Relaxed structures from a DFT study of a vacancy of Si next to interstitial H in Si (Fd-3m)

They can include metastable forms and reference structures, such as a clean host or a free molecule. Learned potentials proposed many of the starting structures, and made any amorphous part.

A periodic cell (HSi255, charge +1), relaxed in HSE06:
256
Lattice="-10.8781 10.8781 10.8781 10.8781 -10.8781 10.8781 10.8781 10.8781 -10.8781" pbc="T T T"
Si 9.523 9.511 -9.499
Si 8.155 10.873 -8.154
Si 14.938 6.803 -6.792
Si 6.794 9.515 -6.795
Si 9.523 12.219 -6.792
Si 12.132 9.413 -6.694
Si 8.142 8.15 -5.43
Si 13.575 8.11 -5.391
Si 5.438 10.882 -5.438
Si 10.83 10.856 -5.391
Si 14.959 4.08 -4.078
Si 6.787 6.794 -4.074
Si 6.799 12.24 -4.078
Si 4.079 14.973 -4.064
Si 12.22 6.763 -4.043
Si 9.482 9.5 -4.043
Si 16.323 2.719 -2.716
Si 2.725 5.443 -2.724
Si 8.161 5.442 -2.722
Si 13.599 5.42 -2.7
Si 10.869 8.15 -2.703
Si 5.435 8.165 -2.72
Si 2.718 10.881 -2.719
Si 8.139 10.88 -2.7
Si 5.438 13.604 -2.716
Si 2.714 16.339 -2.698
Si 14.959 1.359 -1.359
Si 6.804 4.085 -1.366
Si 4.076 6.81 -1.364
Si 12.234 9.515 -1.355
Si 4.078 12.24 -1.359
Si 1.356 14.96 -1.357
Si 12.238 4.066 -1.347
Si 9.513 6.794 -1.348
Si 6.786 9.519 -1.347
Si 10.883 -0.002 0.001
Si 5.462 0.05 -0.023
Si 2.769 2.743 -0.023
Si 8.182 2.735 -0.015
Si 13.601 2.712 0.008
Si 0.008 5.433 0.007
Si 10.884 5.44 0.004
Si 5.454 5.464 -0.015
Si 2.717 8.163 0.001
Si 8.159 8.165 0.004
Si 5.431 10.882 0.008
Si 2.717 13.599 -0.001
Si 0.001 16.322 0.001
Si 0.061 -0.023 0.054
Si 4.095 -1.242 1.344
Si 1.48 1.375 1.346
Si 6.836 1.378 1.342
Si 4.097 4.117 1.342
Si 9.523 -1.36 1.361
Si 12.24 1.355 1.365
Si 17.676 1.355 1.364
Si -1.324 4.044 1.362
Si 9.529 4.084 1.363
Si 14.959 4.079 1.36
Si 1.359 6.804 1.361
Si 6.803 6.81 1.363
Si 12.242 6.8 1.362
Si 4.074 9.521 1.365
Si 9.519 9.523 1.362
Si 1.355 12.238 1.355
Si 6.798 12.24 1.36
Si 4.074 14.957 1.364
Si 1.352 17.682 1.379
Si 5.386 -2.659 2.744
Si 10.88 -2.722 2.72
Si 8.165 0.003 2.716
Si 13.6 -0.003 2.723
Si 0.061 2.666 2.743
Si 5.461 2.743 2.669
Si 10.883 2.719 2.722
Si 16.318 2.72 2.721
Si -2.698 5.417 2.725
Si 2.722 5.446 2.716
Si 8.162 5.443 2.713
Si 13.6 5.439 2.72
Si -0.002 8.161 2.72
Si 5.438 8.164 2.722
Si 10.878 8.158 2.718
Si 2.716 10.88 2.723
Si 8.158 10.881 2.72
Si -0.001 13.597 2.716
Si 5.439 13.599 2.721
Si 2.715 16.314 2.724
Si -0.049 18.988 2.741
H 2.109 -0.611 3.329
Si 4.092 1.374 3.958
Si 9.518 -4.079 4.08
Si 6.81 -1.359 4.078
Si 12.238 -1.361 4.081
Si 9.523 1.358 4.079
Si 14.957 1.365 4.083
Si -4.077 4.076 4.082
Si 1.36 4.091 4.078
Si 6.805 4.086 4.081
Si 12.24 4.08 4.081
Si -1.36 6.799 4.08
Si 4.078 6.804 4.079
Si 9.519 6.8 4.081
Si -4.079 9.516 4.076
Si 1.358 9.519 4.081
Si 6.8 9.521 4.081
Si 12.236 9.517 4.078
Si -1.359 12.236 4.075
Si 4.084 12.238 4.084
Si 1.356 14.953 4.083
Si -1.396 17.641 4.097
Si 5.438 -5.434 5.438
Si 10.878 -5.442 5.441
Si 8.162 -2.723 5.443
Si 13.599 -2.72 5.439
Si 5.384 -0.023 5.377
Si 10.88 -0.001 5.441
Si -2.715 2.719 5.438
Si 2.695 2.666 5.378
Si 8.152 2.712 5.431
Si 13.598 2.729 5.448
Si -5.438 5.441 5.442
Si -0.004 5.443 5.443
Si 5.432 5.433 5.431
Si 10.876 5.436 5.438
Si -2.723 8.159 5.441
Si 2.718 8.161 5.441
Si 8.155 8.156 5.439
Si 13.596 8.156 5.436
Si 0 10.88 5.439
Si 5.448 10.879 5.449
Si 10.876 10.877 5.436
Si -2.719 13.593 5.432
Si 2.723 13.597 5.44
Si -0.009 16.301 5.448
Si 9.52 -6.802 6.804
Si 6.799 -4.08 6.8
Si 12.235 -4.078 6.797
Si 4.06 -1.367 6.794
Si 9.518 -1.361 6.799
Si 14.955 -1.355 6.797
Si 1.352 1.341 6.794
Si 6.763 1.357 6.762
Si 12.238 1.362 6.8
Si 4.077 4.044 6.762
Si -1.361 4.08 6.8
Si 9.513 4.076 6.797
Si -4.083 6.801 6.804
Si 1.359 6.799 6.799
Si 6.796 6.794 6.797
Si 12.237 6.799 6.799
Si -1.359 9.516 6.797
Si 4.082 9.519 6.8
Si 9.518 9.517 6.799
Si -4.075 12.235 6.788
Si 1.364 12.236 6.797
Si 6.814 12.238 6.814
Si -1.365 14.946 6.804
Si 8.136 -0.005 8.136
Si 5.428 2.708 8.147
Si 2.714 5.417 8.136
Si -5.424 13.613 8.134
Si 10.886 -8.166 8.165
Si 8.161 -5.442 8.162
Si 5.438 -2.718 8.153
Si 10.878 -2.722 8.161
Si 2.715 -0.005 8.161
Si 0.001 2.719 8.153
Si 10.874 2.72 8.156
Si -2.723 5.442 8.162
Si 8.155 5.436 8.156
Si -5.447 8.166 8.165
Si -0.002 8.159 8.162
Si 5.44 8.155 8.156
Si 10.874 8.155 8.155
Si -2.716 10.884 8.154
Si 2.722 10.877 8.159
Si 8.181 10.873 8.181
Si 0.006 13.593 8.158
Si 6.807 -6.804 9.523
Si 12.236 -6.792 9.511
Si 4.081 -4.081 9.518
Si 9.52 -4.084 9.521
Si 6.796 -1.363 9.516
Si 12.236 -1.357 9.517
Si -1.362 1.362 9.518
Si 4.074 1.355 9.518
Si 9.503 1.36 9.503
Si -4.085 4.088 9.523
Si 1.356 4.076 9.516
Si 6.793 4.074 9.509
Si -1.365 6.801 9.521
Si 4.079 6.784 9.503
Si 9.517 6.798 9.518
Si -4.073 9.517 9.511
Si 1.362 9.516 9.517
Si 6.801 9.515 9.521
Si -1.349 12.235 9.514
Si -6.781 12.256 9.48
Si 9.554 -9.521 9.554
Si -6.801 6.835 9.554
Si 8.169 -8.17 10.889
Si 5.445 -5.442 10.879
Si 2.723 -2.721 10.879
Si 8.16 -2.723 10.877
Si -0.001 0.004 10.879
Si 5.439 -0.002 10.877
Si 10.868 0.001 10.869
Si -2.723 2.726 10.879
Si 2.717 2.72 10.877
Si 8.155 2.719 10.872
Si -0.004 5.441 10.877
Si 5.438 5.436 10.872
Si -5.45 5.45 10.889
Si 2.72 8.149 10.869
Si -8.183 8.219 10.931
Si -2.726 8.166 10.885
Si 8.163 8.16 10.879
Si 5.44 10.876 10.877
Si 6.814 -4.094 12.237
Si 4.084 -1.364 12.237
Si 9.517 -1.359 12.235
Si 1.355 1.365 12.237
Si 6.798 1.359 12.235
Si -1.375 4.095 12.237
Si 4.078 4.079 12.235
Si 9.516 4.08 12.235
Si -4.115 6.835 12.24
Si 1.36 6.797 12.235
Si 6.799 6.797 12.235
Si 4.079 9.514 12.233
Si 5.448 -2.729 13.597
Si 2.716 -0.003 13.595
Si 8.158 -0.001 13.595
Si -0.01 2.729 13.597
Si 5.431 2.712 13.594
Si 2.718 5.439 13.595
Si 8.139 5.419 13.596
Si -2.742 5.461 13.603
Si 5.438 8.158 13.594
Si 4.082 -4.081 14.957
Si -1.361 1.362 14.957
Si 4.074 1.354 14.955
Si -4.082 4.082 14.961
Si 1.357 4.08 14.955
Si 6.785 4.066 14.957
Si 4.077 6.8 14.953
Si 5.438 -0.002 16.312
Si -2.718 2.72 16.32
Si 2.717 2.719 16.312
Si 5.435 5.44 16.311
Si 4.078 -1.36 17.672
Si 1.359 1.358 17.672
Si 4.076 4.083 17.666
Si 2.722 0.003 19.03
Si 1.36 -1.359 20.385

A periodic cell (HSi255, charge +1), relaxed in HSE06:
256
Lattice="-10.8781 10.8781 10.8781 10.8781 -10.8781 10.8781 10.8781 10.8781 -10.8781" pbc="T T T"
Si 9.538 9.519 -9.511
Si 8.17 10.872 -8.156
Si 10.865 8.146 -8.139
Si 9.509 6.79 -6.782
Si 6.803 9.52 -6.795
Si 12.157 9.438 -6.655
Si 10.875 5.431 -5.428
Si 13.576 8.106 -5.368
Si 8.15 8.156 -5.428
Si 5.443 10.881 -5.436
Si 10.825 10.857 -5.368
Si 14.96 4.089 -4.08
Si 6.791 6.797 -4.075
Si 4.08 9.522 -4.079
Si 6.808 12.241 -4.08
Si 4.082 14.97 -4.07
Si 12.22 6.76 -4.025
Si 9.479 9.501 -4.025
Si 10.881 2.716 -2.718
Si 16.326 2.724 -2.719
Si 2.724 5.435 -2.723
Si 8.162 5.443 -2.721
Si 13.601 5.416 -2.689
Si 10.869 8.15 -2.691
Si 5.435 8.162 -2.718
Si 2.72 10.88 -2.718
Si 8.135 10.882 -2.689
Si 5.443 13.607 -2.719
Si 2.717 16.338 -2.708
Si 14.962 1.362 -1.361
Si 1.366 4.069 -1.364
Si 6.802 4.083 -1.372
Si 4.074 6.803 -1.364
Si 4.081 12.243 -1.361
Si 1.361 14.966 -1.357
Si 12.238 4.062 -1.341
Si 9.511 6.792 -1.341
Si 14.963 6.79 -1.346
Si 6.781 9.519 -1.341
Si 12.232 9.513 -1.339
Si 9.509 12.244 -1.346
Si 5.422 0.044 -0.034
Si 16.323 0.003 -0.001
Si 2.763 2.703 -0.034
Si 8.169 2.729 -0.014
Si 13.602 2.708 0.011
Si 0.014 5.415 0.007
Si 10.881 5.435 0.008
Si 5.448 5.451 -0.014
Si 2.715 8.159 -0.001
Si 8.154 8.162 0.008
Si 0 10.877 -0.001
Si 5.427 10.883 0.011
Si 2.722 13.604 -0.001
Si 0.004 16.33 0
Si 3.885 -1.077 1.329
Si 1.641 1.166 1.329
Si 6.819 1.357 1.333
Si 4.076 4.1 1.333
Si 9.515 -1.359 1.359
Si 14.961 -1.356 1.357
Si 12.239 1.349 1.364
Si 17.688 1.354 1.364
Si -1.268 3.986 1.372
Si 9.523 4.075 1.362
Si 14.964 4.072 1.364
Si 1.36 6.796 1.359
Si 6.794 6.804 1.362
Si 12.241 6.795 1.366
Si -1.354 9.515 1.361
Si 4.068 9.52 1.364
Si 9.514 9.522 1.366
Si 1.363 12.242 1.357
Si 6.791 12.245 1.364
Si -1.353 14.966 1.361
Si 4.073 14.969 1.364
Si 1.36 17.697 1.367
Si 10.874 -2.715 2.723
Si 16.321 -2.712 2.717
Si 5.277 -2.557 2.703
Si 8.159 0.006 2.717
Si 13.6 -0.003 2.726
Si 0.162 2.559 2.703
Si 5.467 2.748 2.659
Si 10.881 2.714 2.72
Si 16.326 2.715 2.723
Si -2.662 5.381 2.719
Si 2.725 5.44 2.717
Si 8.161 5.442 2.711
Si 13.603 5.434 2.72
Si 0.003 8.155 2.723
Si 5.433 8.162 2.72
Si 10.876 8.157 2.718
Si -2.713 10.876 2.719
Si 2.716 10.881 2.726
Si 8.153 10.884 2.72
Si 0.007 13.602 2.717
Si 5.434 13.607 2.723
Si -2.721 16.316 2.722
Si 2.713 16.329 2.722
H 2.181 -0.539 3.462
Si 9.507 -4.073 4.078
Si 14.958 -4.07 4.073
Si 4.054 -4.044 4.077
Si 6.786 -1.356 4.058
Si 12.237 -1.361 4.083
Si -1.325 1.335 4.077
Si 9.522 1.356 4.08
Si 14.962 1.362 4.084
Si -4.065 4.07 4.081
Si 1.363 4.067 4.058
Si 6.81 4.091 4.097
Si 12.241 4.074 4.077
Si -1.354 6.788 4.078
Si 4.075 6.803 4.08
Si 9.517 6.798 4.082
Si -4.072 9.512 4.075
Si 1.358 9.518 4.083
Si 6.793 9.523 4.077
Si 12.236 9.517 4.076
Si -1.351 12.239 4.073
Si 4.081 12.243 4.084
Si -4.08 14.957 4.078
Si 1.361 14.962 4.083
Si 4.257 1.538 4.222
Si 5.43 -5.416 5.429
Si 10.872 -5.436 5.437
Si 8.145 -2.718 5.434
Si 13.599 -2.719 5.442
Si 10.879 -0.001 5.444
Si -2.697 2.711 5.429
Si 8.161 2.712 5.439
Si 13.601 2.725 5.447
Si -5.431 5.436 5.438
Si 0.001 5.426 5.434
Si 5.431 5.442 5.439
Si 10.878 5.431 5.431
Si -2.717 8.153 5.437
Si 2.718 8.16 5.445
Si 8.15 8.159 5.431
Si 0 10.88 5.442
Si 5.444 10.882 5.447
Si -2.71 13.598 5.427
Si 2.722 13.602 5.442
Si 5.436 -0.047 5.456
Si 2.672 2.717 5.456
Si 9.519 -6.799 6.8
Si 6.796 -4.078 6.801
Si 12.236 -4.081 6.798
Si 4.056 -1.376 6.831
Si 9.512 -1.363 6.796
Si 1.343 1.337 6.831
Si 6.796 1.375 6.811
Si 12.239 1.362 6.801
Si -1.359 4.077 6.801
Si 4.094 4.077 6.811
Si 9.52 4.08 6.801
Si -4.08 6.801 6.8
Si 1.356 6.793 6.796
Si 6.799 6.801 6.801
Si 12.239 6.793 6.785
Si -1.362 9.517 6.798
Si 4.081 9.52 6.801
Si 9.512 9.52 6.785
Si -4.068 12.237 6.776
Si 1.363 12.239 6.799
Si 6.811 12.241 6.808
Si -1.362 14.95 6.803
Si 10.865 8.146 8.126
Si -5.416 13.621 8.109
Si 8.161 -5.442 8.161
Si 5.444 -2.725 8.173
Si 10.875 -2.726 8.16
Si 2.716 -0.003 8.187
Si 8.156 -0.012 8.163
Si -0.007 2.725 8.173
Si 5.434 2.715 8.177
Si 10.88 2.722 8.161
Si -2.723 5.442 8.161
Si 2.707 5.437 8.163
Si 8.156 5.437 8.158
Si -5.446 8.166 8.156
Si -0.007 8.157 8.16
Si 5.441 8.161 8.161
Si -2.724 10.883 8.155
Si 2.721 10.88 8.16
Si 8.179 10.876 8.17
Si -6.768 12.269 9.448
Si 9.556 -9.526 9.539
Si 6.816 -6.807 9.527
Si 9.525 -4.094 9.525
Si 6.802 -1.368 9.532
Si 12.235 -1.359 9.515
Si 4.076 1.358 9.539
Si 9.517 1.365 9.518
Si -4.088 4.097 9.527
Si 1.351 4.084 9.532
Si 6.802 4.083 9.526
Si -6.807 6.837 9.539
Si -1.375 6.806 9.525
Si 4.084 6.798 9.518
Si 9.519 6.8 9.513
Si -4.09 9.525 9.514
Si 1.36 9.516 9.515
Si 6.807 9.52 9.521
Si 12.224 9.505 9.47
Si -1.356 12.234 9.514
Si 8.184 -8.175 10.887
Si 5.453 -5.45 10.885
Si 2.725 -2.724 10.888
Si 8.17 -2.732 10.885
Si -0.005 0.006 10.888
Si 5.446 -0.003 10.889
Si -2.731 2.734 10.885
Si 2.716 2.727 10.889
Si 8.163 2.722 10.883
Si 5.441 5.444 10.883
Si -5.456 5.465 10.886
Si -0.013 5.451 10.885
Si -8.187 8.222 10.893
Si -2.744 8.173 10.885
Si 2.718 8.159 10.877
Si 8.171 8.164 10.878
Si -10.815 10.85 10.893
Si 0 10.875 10.877
Si 6.836 -4.117 12.243
Si 4.09 -1.37 12.245
Si 1.349 1.371 12.245
Si 6.804 1.361 12.243
Si -1.398 4.117 12.243
Si 4.08 4.085 12.243
Si 1.356 6.805 12.239
Si 6.807 6.806 12.239
Si -4.173 6.892 12.25
Si 5.463 -2.742 13.596
Si 2.718 -0.001 13.596
Si -0.023 2.744 13.596
Si 5.439 2.72 13.597
Si 2.717 5.446 13.597
Si -2.778 5.497 13.597
Si 4.088 -4.086 14.955
Si -1.367 1.369 14.955
Si 4.078 1.359 14.953
Si -4.089 4.094 14.959
Si 1.353 4.087 14.953
Si 2.722 -2.723 16.307
Si -0.004 0.003 16.307
Si 5.442 -0.003 16.306
Si -2.723 2.728 16.316
Si 2.716 2.723 16.306
Si 5.439 5.449 16.305
Si 4.08 -1.359 17.663
Si 1.36 1.361 17.663
Si 4.078 4.092 17.654
Si 2.722 0.003 19.017
Si 0.007 2.713 19.034

A periodic cell (HSi255, net moment 1 μB), relaxed in HSE06:
256
Lattice="-10.8781 10.8781 10.8781 10.8781 -10.8781 10.8781 10.8781 10.8781 -10.8781" pbc="T T T"
Si 8.176 10.87 -8.16
Si 10.863 8.144 -8.145
Si 9.508 6.788 -6.786
Si 6.805 9.52 -6.798
Si 12.153 9.434 -6.664
Si 10.876 5.433 -5.429
Si 13.577 8.117 -5.367
Si 8.152 8.157 -5.429
Si 5.444 10.88 -5.437
Si 10.836 10.858 -5.367
Si 14.96 4.093 -4.084
Si 6.792 6.797 -4.078
Si 4.079 9.52 -4.081
Si 6.812 12.241 -4.084
Si 4.081 14.967 -4.074
Si 12.222 6.765 -4.028
Si 9.485 9.503 -4.028
Si 16.325 2.725 -2.722
Si 2.721 5.427 -2.72
Si 8.16 5.441 -2.721
Si 13.6 5.418 -2.691
Si 10.869 8.15 -2.689
Si 5.433 8.159 -2.718
Si 8.137 10.881 -2.691
Si 5.444 13.606 -2.722
Si 2.716 16.335 -2.713
Si 1.371 4.053 -1.357
Si 6.8 4.081 -1.372
Si 4.075 6.796 -1.363
Si 4.081 12.242 -1.365
Si 1.36 14.964 -1.361
Si 12.236 4.062 -1.343
Si 9.51 6.791 -1.342
Si 6.781 9.517 -1.343
Si 12.235 9.516 -1.343
Si 5.401 0.047 -0.026
Si 16.324 0.003 -0.003
Si 2.766 2.681 -0.026
Si 8.157 2.722 -0.008
Si 13.6 2.706 0.009
Si 0.017 5.406 0.007
Si 5.441 5.438 -0.008
Si 10.877 5.431 0.009
Si 2.713 8.153 -0.003
Si 8.15 8.158 0.009
Si 0.005 10.876 0.002
Si 5.425 10.881 0.009
Si 2.722 13.604 -0.003
Si 0.003 16.328 -0.004
Si 3.785 -1.016 1.316
Si 1.703 1.066 1.316
Si 6.791 1.368 1.345
Si 4.087 4.072 1.345
Si 9.503 -1.355 1.361
Si 14.959 -1.352 1.358
Si 12.235 1.347 1.362
Si 17.691 1.352 1.361
Si -1.241 3.957 1.377
Si 9.514 4.074 1.362
Si 14.965 4.07 1.361
Si 1.364 6.784 1.361
Si 6.793 6.795 1.362
Si 12.239 6.793 1.363
Si -1.352 9.51 1.36
Si 4.066 9.515 1.362
Si 9.512 9.52 1.363
Si 1.367 12.24 1.358
Si 6.789 12.245 1.361
Si -1.354 14.965 1.359
Si 4.072 14.972 1.361
Si 1.358 17.698 1.356
Si -1.339 20.395 1.356
Si 10.867 -2.714 2.72
Si 16.321 -2.711 2.715
Si 5.233 -2.51 2.693
Si 8.14 0.007 2.715
Si 13.597 -0.002 2.727
Si 0.209 2.513 2.693
Si 5.449 2.73 2.712
Si 10.873 2.709 2.718
Si 16.328 2.712 2.72
Si -2.646 5.365 2.714
Si 2.727 5.421 2.715
Si 8.16 5.441 2.72
Si 13.601 5.43 2.718
Si 0.006 8.148 2.72
Si 5.428 8.154 2.718
Si 10.878 8.158 2.716
Si -2.712 10.874 2.716
Si 2.717 10.878 2.727
Si 8.149 10.882 2.718
Si 0.008 13.602 2.715
Si 5.431 13.609 2.72
Si -2.722 16.315 2.72
Si 2.711 16.335 2.718
H 2.176 -0.543 3.448
Si 9.498 -4.067 4.078
Si 14.956 -4.069 4.069
Si 4.049 -4.031 4.07
Si 12.232 -1.362 4.083
Si 6.754 -1.336 4.066
Si -1.312 1.329 4.07
Si 4.126 1.407 4.106
Si 9.509 1.355 4.08
Si 14.961 1.362 4.083
Si 1.383 4.035 4.066
Si -4.06 4.065 4.078
Si 6.803 4.084 4.084
Si 12.237 4.069 4.072
Si -1.347 6.778 4.078
Si 4.074 6.79 4.079
Si 9.519 6.8 4.075
Si -4.07 9.508 4.072
Si 1.357 9.513 4.083
Si 6.788 9.518 4.072
Si -1.349 12.237 4.069
Si 4.081 12.241 4.083
Si 1.362 14.964 4.08
Si 5.425 -5.407 5.423
Si 10.866 -5.434 5.434
Si 8.128 -2.708 5.424
Si 13.596 -2.722 5.441
Si 10.871 -0.002 5.441
Si -2.688 2.706 5.423
Si 8.151 2.713 5.443
Si 13.598 2.723 5.444
Si -5.428 5.432 5.434
Si 0.012 5.409 5.424
Si 5.432 5.432 5.443
Si 10.874 5.426 5.426
Si -2.714 8.147 5.434
Si 2.717 8.152 5.441
Si 8.146 8.155 5.426
Si 13.6 8.153 5.424
Si -0.002 10.877 5.441
Si 5.442 10.879 5.444
Si 10.872 10.881 5.424
Si -2.709 13.596 5.423
Si 2.721 13.603 5.441
Si 5.427 0.007 5.454
Si 2.727 2.707 5.454
Si 6.794 -4.075 6.799
Si 12.234 -4.086 6.8
Si 4.071 -1.361 6.816
Si 9.503 -1.363 6.795
Si 1.358 1.352 6.816
Si 6.795 1.36 6.816
Si 12.235 1.359 6.798
Si -1.356 4.075 6.799
Si 4.08 4.076 6.816
Si 9.515 4.075 6.797
Si -4.081 6.799 6.798
Si 1.356 6.784 6.794
Si 6.794 6.796 6.797
Si 12.237 6.786 6.775
Si -1.367 9.515 6.8
Si 4.079 9.516 6.798
Si 9.505 9.518 6.775
Si -4.067 12.235 6.771
Si 1.361 12.238 6.797
Si 6.808 12.24 6.804
Si -1.362 14.951 6.8
Si 10.858 8.138 8.11
Si -5.415 13.622 8.101
Si 8.159 -5.441 8.157
Si 5.44 -2.72 8.168
Si 10.87 -2.728 8.156
Si 2.717 -0.002 8.178
Si 8.161 -0.003 8.169
Si 13.596 0 8.158
Si 0 2.721 8.167
Si 5.438 2.718 8.174
Si 10.878 2.721 8.159
Si -2.722 5.44 8.157
Si 2.716 5.442 8.169
Si 8.154 5.435 8.155
Si -5.447 8.165 8.153
Si -0.009 8.151 8.156
Si 5.44 8.159 8.159
Si -2.732 10.88 8.158
Si 2.72 10.877 8.158
Si 8.177 10.875 8.165
Si 0 13.592 8.16
Si 12.212 9.493 9.449
Si -6.766 12.271 9.437
Si 9.555 -9.532 9.532
Si 6.819 -6.81 9.526
Si 4.088 -4.087 9.529
Si 9.527 -4.1 9.526
Si 6.806 -1.369 9.529
Si 12.233 -1.363 9.513
Si -1.368 1.369 9.529
Si 4.078 1.358 9.532
Si 9.523 1.36 9.523
Si -4.09 4.1 9.526
Si 1.35 4.086 9.529
Si 6.8 4.081 9.525
Si -6.813 6.836 9.532
Si -1.381 6.808 9.526
Si 4.08 6.804 9.523
Si 9.517 6.798 9.507
Si -4.106 9.53 9.521
Si 1.356 9.514 9.513
Si 6.805 9.519 9.517
Si -1.363 12.234 9.515
Si 4.083 12.239 9.514
Si 8.191 -8.178 10.884
Si 5.455 -5.453 10.883
Si 2.724 -2.726 10.886
Si 8.171 -2.736 10.882
Si -0.007 0.005 10.886
Si 5.444 -0.005 10.884
Si -2.733 2.735 10.883
Si 2.714 2.725 10.884
Si 8.164 2.722 10.881
Si 5.441 5.445 10.881
Si -5.459 5.472 10.884
Si -0.016 5.452 10.882
Si -8.192 8.224 10.876
Si -2.753 8.176 10.885
Si 2.717 8.164 10.88
Si 8.17 8.162 10.874
Si -10.814 10.845 10.875
Si -0.006 10.872 10.875
Si 6.846 -4.127 12.243
Si 4.093 -1.373 12.242
Si 1.346 1.373 12.242
Si 6.804 1.359 12.239
Si -1.408 4.127 12.243
Si 4.078 4.085 12.239
Si 1.351 6.807 12.238
Si 6.806 6.805 12.237
Si -4.202 6.918 12.255
Si 5.467 -2.749 13.592
Si 2.719 0 13.592
Si -0.029 2.748 13.592
Si 5.438 2.719 13.593
Si 2.715 5.447 13.594
Si -2.794 5.512 13.593
Si 1.36 -1.36 14.95
Si 4.078 1.359 14.949
Si 1.349 4.089 14.95
Si 4.088 -4.089 14.951
Si -1.37 1.369 14.95
Si -4.094 4.099 14.957
Si 6.797 4.078 14.953
Si 5.442 -0.005 16.301
Si -2.726 2.73 16.312
Si 2.714 2.723 16.301
Si 5.438 5.45 16.301
Si 4.076 4.092 17.649
Si 4.079 -1.361 17.659
Si 1.358 1.359 17.659
Si -1.36 4.078 17.676
Si 2.72 0.001 19.012
Si 0.006 2.712 19.031
